Relaxed surfaces of Y2MoO6 (P2/c)

Miller indices refer to the conventional cell with roughly a = 7.6 Å, b = 5.3 Å, c = 11.4 Å, beta = 104.4°. A slab's termination, or an adsorbate's site, needn't be the most stable one. Unless it was free, the lattice is the bulk crystal's, which may come from another functional.

A (013) slab with H added as an adsorbate (1 H, 12 Mo, 72 O and 24 Y atoms, net moment 1 μB), relaxed in r2SCAN+U with the first 35 atoms held:
109
Lattice="7.5982 0 0 -2.8438 19.4119 0 0 0 24.3814" pbc="T T F"
O 2.362 14.386 6.539
O 2.984 0.472 6.559
O 1.636 10.412 6.929
O 0.89 17.093 6.982
O 6.48 1.526 7.12
O 0.272 3.864 7.065
O 6.294 7.078 7.24
O 5.053 17.073 7.216
O 4.254 9.573 7.324
O -0.8 13.611 7.313
O 2.766 7.391 7.36
O 4.919 3.677 7.482
Y 1.45 12.857 7.515
O 3.902 12.284 7.601
Y 3.038 16.071 7.595
Mo 0.934 18.83 7.727
Mo 2.601 9.202 7.803
Y -0.835 15.914 7.825
O 2.749 18.495 7.853
Y -2.702 19.138 7.919
Y 2.772 2.609 8.032
Mo 6.571 3.057 7.974
Y 0.655 6.164 7.954
Y 4.657 5.979 8.158
Y -1.285 9.015 8.226
Mo 5.377 12.853 8.296
O 2.485 4.764 8.513
O -1.205 11.324 8.539
O 0.777 8.346 8.555
O 4.792 14.667 8.559
O 0.95 1.71 8.691
O -0.456 18.204 8.821
O 4.002 0.929 8.883
O 1.436 14.935 8.903
O 6.622 5.042 8.964
O 4.864 7.886 9.513
O 2.664 9.826 9.544
O 1.181 12.48 9.806
O 6.251 2.605 9.858
O -0.661 15.57 10.025
O 3.492 16.605 10.082
O 4.799 18.938 10.133
O 1.306 6.198 10.201
O 5.135 12.741 10.209
O 2.928 2.969 10.307
O 4.224 5.337 10.346
O -0.837 9.297 10.525
Mo 2.496 4.805 10.557
Mo 1.155 14.53 10.662
O 1.89 18.513 10.749
Y 1.238 8.411 10.781
Y 4.952 15.001 10.836
Y 0.627 1.647 10.934
Y 3.02 11.711 10.909
Y 4.535 1.429 11.006
Y -0.658 11.492 10.965
Y 6.362 4.732 11.092
O 2.851 14.024 11.093
Y -0.223 17.577 11.051
Mo 3.58 18.03 11.205
O 0.827 3.865 11.32
Mo 5.1 8.395 11.267
O 3.358 7.899 11.524
O 2.432 0.404 11.585
O 4.71 10.24 11.573
O 6.238 6.987 11.665
O -0.048 13.593 11.744
O 1.26 15.94 11.773
O -2.204 16.963 11.846
O 6.396 0.637 12.031
O 1.311 10.51 12.039
O 4.956 3.372 12.365
O 2.67 5.315 12.371
O 1.005 7.955 12.925
O 3.561 12.215 12.989
O 5.196 14.339 13.038
O 3.308 17.63 12.97
O -0.911 11.404 13.205
O 1.122 1.873 13.293
O 6.877 4.894 13.341
O -0.018 17.828 13.318
O 5.068 8.413 13.375
Mo 2.317 0.329 13.534
Y 1.261 4.015 13.567
Y 3.027 7.232 13.642
Y 4.796 10.612 13.847
Y -0.756 7.061 13.883
Mo 1.007 10.139 13.918
O 3.886 0.955 13.967
Y -0.146 13.457 13.971
O 2.011 14.088 14.02
Mo 4.973 4 14.089
Y -1.978 16.724 14.057
Mo 3.826 13.77 14.162
Y 6.222 0.282 14.322
Y 1.677 16.55 14.286
O 2.659 9.487 14.375
O 4.818 5.835 14.5
O -2.041 18.953 14.509
O 3.323 3.649 14.598
O -0.314 15.474 14.699
O -0.26 9.253 14.802
O 1.11 11.632 14.813
O 1.363 6.084 14.899
O 3.899 15.458 14.925
O 5.964 2.871 15.001
O 4.637 12.656 15.283
O 2.41 18.206 15.342
H 1.546 5.92 15.829

A (013) slab with H added as an adsorbate (1 H, 12 Mo, 72 O and 24 Y atoms, net moment 1 μB), relaxed in r2SCAN+U with the first 35 atoms held:
109
Lattice="7.5982 0 0 -2.8438 19.4119 0 0 0 24.3814" pbc="T T F"
O 2.362 14.386 6.539
O 2.984 0.472 6.559
O 1.636 10.412 6.929
O 0.89 17.093 6.982
O 6.48 1.526 7.12
O 0.272 3.864 7.065
O 6.294 7.078 7.24
O 5.053 17.073 7.216
O 4.254 9.573 7.324
O -0.8 13.611 7.313
O 2.766 7.391 7.36
O 4.919 3.677 7.482
Y 1.45 12.857 7.515
O 3.902 12.284 7.601
Y 3.038 16.071 7.595
Mo 0.934 18.83 7.727
Mo 2.601 9.202 7.803
Y -0.835 15.914 7.825
O 2.749 18.495 7.853
Y -2.702 19.138 7.919
Y 2.772 2.609 8.032
Mo 6.571 3.057 7.974
Y 0.655 6.164 7.954
Y 4.657 5.979 8.158
Y -1.285 9.015 8.226
Mo 5.377 12.853 8.296
O 2.485 4.764 8.513
O -1.205 11.324 8.539
O 0.777 8.346 8.555
O 4.792 14.667 8.559
O 0.95 1.71 8.691
O -0.456 18.204 8.821
O 4.002 0.929 8.883
O 1.436 14.935 8.903
O 6.622 5.042 8.964
O 4.873 7.876 9.538
O 2.663 9.839 9.542
O 1.183 12.504 9.805
O 6.25 2.595 9.856
O -0.657 15.558 10.032
O 3.485 16.612 10.078
O 4.777 18.955 10.118
O 1.334 6.221 10.202
O 5.134 12.747 10.21
O 2.903 2.943 10.306
O 4.229 5.307 10.321
O -0.831 9.297 10.54
Mo 2.489 4.801 10.558
Mo 1.16 14.518 10.654
Y 1.256 8.431 10.77
Y 4.949 14.993 10.835
O 1.887 18.516 10.781
Y 0.642 1.689 10.924
Y 3.015 11.7 10.915
Y 4.525 1.442 11.018
Y -0.682 11.469 10.971
Y 6.332 4.718 11.091
O 2.858 14.028 11.107
Y -0.201 17.555 11.053
Mo 3.59 18.046 11.188
O 0.823 3.892 11.315
Mo 5.111 8.362 11.317
O 2.395 0.359 11.571
O 3.369 7.886 11.575
O 4.694 10.247 11.583
O 6.274 6.965 11.669
O -0.046 13.582 11.744
O 1.26 15.922 11.789
O -2.208 16.986 11.806
O 6.416 0.642 12.031
O 1.318 10.576 12.036
O 4.931 3.336 12.345
O 2.723 5.285 12.347
O 0.973 8.144 12.924
O 3.577 12.279 13.011
O 3.352 17.633 12.978
O 5.238 14.409 13.09
O -0.998 11.482 13.2
O 1.149 1.872 13.293
O 6.813 4.823 13.316
O 5.133 8.418 13.367
O -0.065 17.752 13.359
Mo 2.302 0.334 13.504
Y 1.268 4.102 13.627
Y 2.952 7.134 13.73
O 3.917 0.917 13.843
Y 4.791 10.556 13.834
Y -0.656 6.981 13.927
Mo 1.058 10.049 13.911
Y -0.14 13.362 13.916
Y -2.124 16.826 13.993
Mo 4.99 3.967 14.076
O 1.968 14.145 14.07
Mo 3.801 13.794 14.158
Y 6.244 0.423 14.31
Y 1.759 16.655 14.284
O 2.699 9.453 14.434
O 4.825 5.79 14.511
O -2.061 18.983 14.501
O 3.344 3.597 14.572
O 1.297 6.08 14.629
O 1.121 11.629 14.708
O -0.244 9.289 14.847
O 3.856 15.536 14.895
O 5.974 2.787 14.969
O -0.395 15.476 15.026
O 2.464 18.277 15.335
O 4.571 12.762 15.352
H -0.465 15.432 15.985

A (013) slab with H added as an adsorbate (1 H, 12 Mo, 72 O and 24 Y atoms, net moment 1 μB), relaxed in r2SCAN+U with the first 35 atoms held:
109
Lattice="7.5982 0 0 -2.8438 19.4119 0 0 0 24.3814" pbc="T T F"
O 2.362 14.386 6.539
O 2.984 0.472 6.559
O 1.636 10.412 6.929
O 0.89 17.093 6.982
O 6.48 1.526 7.12
O 0.272 3.864 7.065
O 6.294 7.078 7.24
O 5.053 17.073 7.216
O 4.254 9.573 7.324
O -0.8 13.611 7.313
O 2.766 7.391 7.36
O 4.919 3.677 7.482
Y 1.45 12.857 7.515
O 3.902 12.284 7.601
Y 3.038 16.071 7.595
Mo 0.934 18.83 7.727
Mo 2.601 9.202 7.803
Y -0.835 15.914 7.825
O 2.749 18.495 7.853
Y -2.702 19.138 7.919
Y 2.772 2.609 8.032
Mo 6.571 3.057 7.974
Y 0.655 6.164 7.954
Y 4.657 5.979 8.158
Y -1.285 9.015 8.226
Mo 5.377 12.853 8.296
O 2.485 4.764 8.513
O -1.205 11.324 8.539
O 0.777 8.346 8.555
O 4.792 14.667 8.559
O 0.95 1.71 8.691
O -0.456 18.204 8.821
O 4.002 0.929 8.883
O 1.436 14.935 8.903
O 6.622 5.042 8.964
O 4.881 7.855 9.499
O 2.663 9.846 9.536
O 1.184 12.501 9.798
O 6.265 2.601 9.861
O -0.666 15.586 10.023
O 3.505 16.612 10.083
O 4.807 18.964 10.144
O 1.304 6.187 10.231
O 5.13 12.739 10.208
O 2.852 2.939 10.339
O 4.232 5.275 10.325
O -0.835 9.292 10.514
Mo 2.49 4.805 10.583
Mo 1.156 14.514 10.659
Y 1.239 8.459 10.754
Y 4.959 14.985 10.842
O 1.897 18.511 10.757
Y 0.659 1.694 10.934
Y 3.021 11.694 10.915
Y 4.561 1.403 10.966
Y -0.669 11.461 10.957
Y 6.34 4.742 11.081
O 2.85 14.026 11.11
Y -0.212 17.562 11.051
Mo 3.601 18.031 11.208
Mo 5.079 8.341 11.29
O 0.785 3.905 11.437
O 3.297 7.885 11.549
O 2.448 0.405 11.646
O 4.68 10.202 11.604
O 6.211 6.929 11.736
O -0.068 13.592 11.727
O 1.246 15.931 11.785
O -2.208 16.974 11.85
O 1.306 10.599 12.02
O 6.407 0.638 12.054
O 4.958 3.241 12.366
O 2.763 5.285 12.372
O 0.898 8.16 12.905
O 3.597 12.219 12.992
O 3.295 17.631 12.974
O 5.21 14.349 13.054
O -0.913 11.379 13.2
O -0.041 17.858 13.317
O 1.219 1.88 13.361
O 6.667 4.833 13.463
O 4.998 8.346 13.485
Mo 2.255 0.309 13.57
Y 2.839 7.325 13.649
Y 1.321 4.156 13.67
Mo 0.925 10.197 13.906
Y 4.791 10.525 13.855
Y -0.687 7.113 13.96
Y -0.173 13.443 13.96
O 1.995 14.06 14.022
Mo 5.111 3.804 14.079
Y -1.998 16.663 14.057
O 3.771 0.873 14.194
Mo 3.814 13.733 14.158
Y 1.69 16.472 14.276
Y 6.165 0.176 14.351
O 2.596 9.567 14.362
O -2.049 18.941 14.539
O 3.427 3.685 14.61
O 1.266 6.105 14.621
O -0.316 15.474 14.689
O -0.324 9.314 14.841
O 1.06 11.676 14.835
O 5.972 2.56 14.947
O 4.891 5.727 14.905
O 3.87 15.46 14.892
O 4.618 12.667 15.315
O 2.388 18.109 15.378
H 4.265 5.63 15.634

A (013) slab with H added as an adsorbate (1 H, 12 Mo, 72 O and 24 Y atoms, net moment 1 μB), relaxed in r2SCAN+U with the first 35 atoms held:
109
Lattice="7.5982 0 0 -2.8438 19.4119 0 0 0 24.3814" pbc="T T F"
O 2.362 14.386 6.539
O 2.984 0.472 6.559
O 1.636 10.412 6.929
O 0.89 17.093 6.982
O 6.48 1.526 7.12
O 0.272 3.864 7.065
O 6.294 7.078 7.24
O 5.053 17.073 7.216
O 4.254 9.573 7.324
O -0.8 13.611 7.313
O 2.766 7.391 7.36
O 4.919 3.677 7.482
Y 1.45 12.857 7.515
O 3.902 12.284 7.601
Y 3.038 16.071 7.595
Mo 0.934 18.83 7.727
Mo 2.601 9.202 7.803
Y -0.835 15.914 7.825
O 2.749 18.495 7.853
Y -2.702 19.138 7.919
Y 2.772 2.609 8.032
Mo 6.571 3.057 7.974
Y 0.655 6.164 7.954
Y 4.657 5.979 8.158
Y -1.285 9.015 8.226
Mo 5.377 12.853 8.296
O 2.485 4.764 8.513
O -1.205 11.324 8.539
O 0.777 8.346 8.555
O 4.792 14.667 8.559
O 0.95 1.71 8.691
O -0.456 18.204 8.821
O 4.002 0.929 8.883
O 1.436 14.935 8.903
O 6.622 5.042 8.964
O 4.872 7.868 9.532
O 2.663 9.837 9.542
O 1.19 12.511 9.808
O 6.261 2.597 9.85
O -0.654 15.594 10.031
O 3.499 16.592 10.111
O 4.799 18.942 10.149
O 1.324 6.205 10.211
O 5.13 12.742 10.209
O 2.902 2.941 10.296
O 4.229 5.298 10.326
O -0.835 9.292 10.534
Mo 2.491 4.801 10.566
Mo 1.163 14.516 10.656
Y 1.249 8.43 10.775
Y 4.973 14.985 10.843
O 1.907 18.52 10.76
Y 0.67 1.683 10.924
Y 3.018 11.692 10.917
Y 4.535 1.456 10.983
Y -0.681 11.467 10.983
Y 6.344 4.717 11.091
O 2.855 14.03 11.115
Y -0.222 17.587 11.06
Mo 3.59 18.029 11.209
O 0.831 3.867 11.339
Mo 5.105 8.354 11.314
O 2.451 0.423 11.625
O 3.363 7.872 11.561
O 4.7 10.23 11.583
O 6.275 6.958 11.662
O -0.062 13.605 11.723
O 1.269 15.944 11.793
O -2.218 16.963 11.87
O 6.418 0.698 12.019
O 1.316 10.569 12.029
O 4.922 3.334 12.341
O 2.72 5.275 12.354
O 0.972 8.115 12.918
O 3.583 12.223 13.008
O 3.292 17.746 13.006
O 5.232 14.341 13.063
O -0.963 11.445 13.198
O 6.812 4.814 13.312
O -0.004 17.822 13.323
O 1.038 1.802 13.387
O 5.113 8.387 13.366
Mo 2.343 0.323 13.575
Y 1.261 4.085 13.642
Y 2.923 7.152 13.72
Y 4.816 10.535 13.845
Y -0.652 6.979 13.918
Mo 1.03 10.093 13.91
O 3.916 0.89 14.047
Y -0.14 13.418 13.958
O 1.996 14.104 13.97
Mo 4.991 3.956 14.073
Mo 3.823 13.753 14.134
Y 1.68 16.451 14.149
Y -1.973 16.699 14.066
Y 6.446 0.507 14.188
O 2.676 9.469 14.407
O 4.823 5.758 14.521
O 3.347 3.566 14.567
O 1.292 6.056 14.636
O -2.009 18.916 14.569
O -0.269 15.48 14.691
O -0.27 9.293 14.823
O 1.126 11.633 14.755
O 3.837 15.507 14.847
O 6.003 2.763 14.942
O 4.593 12.724 15.334
O 2.535 18.226 15.41
H 2.329 18.338 16.341

A (013) slab with H added as an adsorbate (1 H, 12 Mo, 72 O and 24 Y atoms, net moment 0.1 μB), relaxed in r2SCAN+U with the first 35 atoms held:
109
Lattice="7.5982 0 0 -2.8438 19.4119 0 0 0 24.3814" pbc="T T F"
O 2.362 14.386 6.539
O 2.984 0.472 6.559
O 1.636 10.412 6.929
O 0.89 17.093 6.982
O 6.48 1.526 7.12
O 0.272 3.864 7.065
O 6.294 7.078 7.24
O 5.053 17.073 7.216
O 4.254 9.573 7.324
O -0.8 13.611 7.313
O 2.766 7.391 7.36
O 4.919 3.677 7.482
Y 1.45 12.857 7.515
O 3.902 12.284 7.601
Y 3.038 16.071 7.595
Mo 0.934 18.83 7.727
Mo 2.601 9.202 7.803
Y -0.835 15.914 7.825
O 2.749 18.495 7.853
Y -2.702 19.138 7.919
Y 2.772 2.609 8.032
Mo 6.571 3.057 7.974
Y 0.655 6.164 7.954
Y 4.657 5.979 8.158
Y -1.285 9.015 8.226
Mo 5.377 12.853 8.296
O 2.485 4.764 8.513
O -1.205 11.324 8.539
O 0.777 8.346 8.555
O 4.792 14.667 8.559
O 0.95 1.71 8.691
O -0.456 18.204 8.821
O 4.002 0.929 8.883
O 1.436 14.935 8.903
O 6.622 5.042 8.964
O 4.876 7.861 9.531
O 2.667 9.829 9.542
O 1.197 12.484 9.798
O 6.272 2.601 9.855
O -0.668 15.615 10.029
O 3.5 16.586 10.103
O 4.757 18.98 10.14
O 1.311 6.191 10.217
O 5.137 12.74 10.21
O 2.89 2.934 10.301
O 4.227 5.289 10.328
O -0.84 9.296 10.535
Mo 2.491 4.798 10.57
Mo 1.167 14.526 10.66
Y 1.246 8.434 10.774
Y 4.959 14.992 10.837
O 1.873 18.578 10.813
Y 0.649 1.69 10.895
Y 3.021 11.708 10.908
Y 4.575 1.473 10.955
Y -0.651 11.488 10.958
Y -0.207 17.569 11.048
Y 6.357 4.736 11.1
O 2.868 14.018 11.14
Mo 3.578 18.025 11.215
Mo 5.098 8.358 11.308
O 0.831 3.854 11.369
O 3.359 7.864 11.549
O 4.687 10.213 11.591
O 2.433 0.438 11.698
O 6.272 6.96 11.672
O -0.047 13.603 11.742
O 1.25 15.981 11.826
O -2.201 16.972 11.882
O 1.32 10.566 12.03
O 6.419 0.791 12.09
O 4.905 3.363 12.338
O 2.714 5.288 12.353
O 0.972 8.111 12.915
O 3.583 12.21 13.02
O 3.279 17.773 13.044
O 5.223 14.343 13.072
O -0.963 11.437 13.185
O 6.817 4.816 13.329
O 5.092 8.376 13.375
O -0.037 17.895 13.356
O 1.13 1.807 13.464
Mo 2.254 0.311 13.587
Y 1.275 4.132 13.664
Y 2.93 7.179 13.715
Y 4.828 10.52 13.847
Y -0.658 6.997 13.922
Mo 1.017 10.101 13.904
Y -0.166 13.416 13.952
O 1.978 14.074 14.003
Y -2.016 16.664 14.046
Mo 4.992 3.96 14.073
Mo 3.808 13.734 14.13
Y 1.686 16.415 14.121
Y 6.332 0.45 14.217
O 3.752 0.873 14.247
O 2.665 9.479 14.403
O 4.826 5.759 14.529
O 3.347 3.578 14.572
O 1.298 6.074 14.648
O -2.038 18.931 14.584
O -0.287 15.499 14.661
O -0.292 9.291 14.806
O 1.102 11.628 14.767
O 3.806 15.515 14.827
O 5.985 2.725 14.917
O 4.591 12.735 15.344
O 2.435 18.209 15.43
H 2.015 18.44 16.263

A (013) slab with H added as an adsorbate (1 H, 12 Mo, 72 O and 24 Y atoms, net moment 1 μB), relaxed in r2SCAN+U with the first 35 atoms held:
109
Lattice="7.5982 0 0 -2.8438 19.4119 0 0 0 24.3814" pbc="T T F"
O 2.362 14.386 6.539
O 2.984 0.472 6.559
O 1.636 10.412 6.929
O 0.89 17.093 6.982
O 6.48 1.526 7.12
O 0.272 3.864 7.065
O 6.294 7.078 7.24
O 5.053 17.073 7.216
O 4.254 9.573 7.324
O -0.8 13.611 7.313
O 2.766 7.391 7.36
O 4.919 3.677 7.482
Y 1.45 12.857 7.515
O 3.902 12.284 7.601
Y 3.038 16.071 7.595
Mo 0.934 18.83 7.727
Mo 2.601 9.202 7.803
Y -0.835 15.914 7.825
O 2.749 18.495 7.853
Y -2.702 19.138 7.919
Y 2.772 2.609 8.032
Mo 6.571 3.057 7.974
Y 0.655 6.164 7.954
Y 4.657 5.979 8.158
Y -1.285 9.015 8.226
Mo 5.377 12.853 8.296
O 2.485 4.764 8.513
O -1.205 11.324 8.539
O 0.777 8.346 8.555
O 4.792 14.667 8.559
O 0.95 1.71 8.691
O -0.456 18.204 8.821
O 4.002 0.929 8.883
O 1.436 14.935 8.903
O 6.622 5.042 8.964
O 4.871 7.869 9.532
O 2.663 9.838 9.541
O 1.188 12.513 9.808
O 6.261 2.598 9.85
O -0.654 15.595 10.032
O 3.499 16.594 10.111
O 4.799 18.942 10.148
O 1.323 6.205 10.211
O 5.13 12.743 10.209
O 2.901 2.942 10.296
O 4.229 5.299 10.326
O -0.835 9.293 10.534
Mo 2.491 4.802 10.567
Mo 1.16 14.518 10.656
Y 1.248 8.431 10.775
Y 4.972 14.987 10.843
O 1.905 18.521 10.762
Y 0.669 1.685 10.922
Y 3.018 11.694 10.917
Y 4.534 1.457 10.98
Y -0.68 11.467 10.982
Y 6.343 4.717 11.092
O 2.854 14.033 11.115
Y -0.222 17.591 11.06
Mo 3.59 18.031 11.209
O 0.83 3.866 11.342
Mo 5.103 8.355 11.313
O 2.449 0.43 11.631
O 3.362 7.872 11.561
O 4.698 10.231 11.582
O 6.273 6.959 11.662
O -0.062 13.606 11.725
O 1.266 15.947 11.793
O -2.216 16.966 11.869
O 6.415 0.698 12.015
O 1.316 10.57 12.028
O 4.922 3.332 12.341
O 2.718 5.275 12.354
O 0.971 8.117 12.918
O 3.582 12.227 13.007
O 3.297 17.745 13.006
O 5.23 14.344 13.062
O -0.964 11.446 13.197
O 6.808 4.817 13.311
O -0.005 17.828 13.324
O 1.013 1.798 13.399
O 5.112 8.391 13.366
Mo 2.331 0.327 13.582
Y 1.256 4.085 13.644
Y 2.922 7.153 13.721
Y 4.813 10.537 13.843
Y -0.654 6.983 13.918
Mo 1.029 10.094 13.91
Y -0.142 13.419 13.959
O 1.992 14.107 13.97
O 3.888 0.903 14.079
Mo 4.988 3.961 14.072
Mo 3.82 13.758 14.135
Y 1.675 16.458 14.149
Y -1.973 16.699 14.065
Y 6.454 0.519 14.185
O 2.675 9.471 14.406
O 4.821 5.764 14.52
O 3.344 3.575 14.564
O 1.289 6.057 14.634
O -2.013 18.912 14.577
O -0.27 15.482 14.69
O -0.269 9.293 14.824
O 1.123 11.635 14.754
O 3.835 15.513 14.843
O 6 2.77 14.944
O 4.587 12.73 15.336
O 2.517 18.249 15.399
H 2.188 18.457 16.277

A (013) slab (12 Mo, 72 O and 24 Y atoms), relaxed in r2SCAN+U with the first 35 atoms held:
108
Lattice="7.5982 0 0 -2.8438 19.4119 0 0 0 24.3814" pbc="T T F"
O 2.362 14.386 6.539
O 2.984 0.472 6.559
O 1.636 10.412 6.929
O 0.89 17.093 6.982
O 6.48 1.526 7.12
O 0.272 3.864 7.065
O 6.294 7.078 7.24
O 5.053 17.073 7.216
O 4.254 9.573 7.324
O -0.8 13.611 7.313
O 2.766 7.391 7.36
O 4.919 3.677 7.482
Y 1.45 12.857 7.515
O 3.902 12.284 7.601
Y 3.038 16.071 7.595
Mo 0.934 18.83 7.727
Mo 2.601 9.202 7.803
Y -0.835 15.914 7.825
O 2.749 18.495 7.853
Y -2.702 19.138 7.919
Y 2.772 2.609 8.032
Mo 6.571 3.057 7.974
Y 0.655 6.164 7.954
Y 4.657 5.979 8.158
Y -1.285 9.015 8.226
Mo 5.377 12.853 8.296
O 2.485 4.764 8.513
O -1.205 11.324 8.539
O 0.777 8.346 8.555
O 4.792 14.667 8.559
O 0.95 1.71 8.691
O -0.456 18.204 8.821
O 4.002 0.929 8.883
O 1.436 14.935 8.903
O 6.622 5.042 8.964
O 4.876 7.863 9.532
O 2.665 9.835 9.54
O 1.191 12.506 9.803
O 6.273 2.589 9.857
O -0.662 15.597 10.021
O 3.501 16.618 10.097
O 1.321 6.201 10.209
O 5.132 12.748 10.208
O 4.804 18.964 10.152
O 2.893 2.929 10.3
O 4.229 5.285 10.323
O -0.835 9.295 10.532
Mo 2.488 4.799 10.566
Mo 1.163 14.531 10.663
Y 1.248 8.434 10.776
Y 4.965 14.998 10.84
O 1.897 18.537 10.765
Y 0.661 1.687 10.904
Y 3.018 11.698 10.909
Y 4.573 1.465 10.969
Y -0.67 11.476 10.974
Y -0.217 17.575 11.039
Y 6.344 4.729 11.102
O 2.852 14.04 11.117
Mo 3.584 18.043 11.216
O 0.829 3.867 11.347
Mo 5.104 8.363 11.313
O 3.363 7.876 11.555
O 4.699 10.232 11.577
O 2.457 0.414 11.669
O 6.272 6.962 11.669
O -0.059 13.612 11.725
O 1.246 15.956 11.782
O -2.185 16.976 11.856
O 1.318 10.573 12.022
O 6.402 0.656 12.076
O 4.928 3.327 12.337
O 2.716 5.298 12.345
O 0.971 8.12 12.915
O 3.589 12.233 12.993
O 3.315 17.634 12.976
O 5.204 14.37 13.059
O -0.96 11.455 13.187
O 1.199 1.839 13.343
O 6.815 4.818 13.323
O -0.041 17.906 13.321
O 5.107 8.399 13.364
Mo 2.217 0.31 13.579
Y 1.279 4.147 13.653
Y 2.936 7.182 13.721
Y 4.818 10.555 13.845
Y -0.661 6.999 13.924
Mo 1.022 10.105 13.906
Y -0.151 13.439 13.959
O 1.998 14.081 14.023
Mo 4.992 3.96 14.075
Y -2.017 16.662 14.054
Mo 3.812 13.744 14.151
O 3.694 0.877 14.269
Y 1.709 16.506 14.285
Y 6.146 0.308 14.362
O 2.673 9.485 14.398
O 4.827 5.772 14.518
O 3.338 3.59 14.553
O 1.298 6.085 14.639
O -2.047 18.963 14.563
O -0.307 15.503 14.663
O -0.279 9.299 14.813
O 1.111 11.638 14.758
O 5.958 2.751 14.95
O 3.857 15.48 14.895
O 4.603 12.686 15.317
O 2.392 18.188 15.338
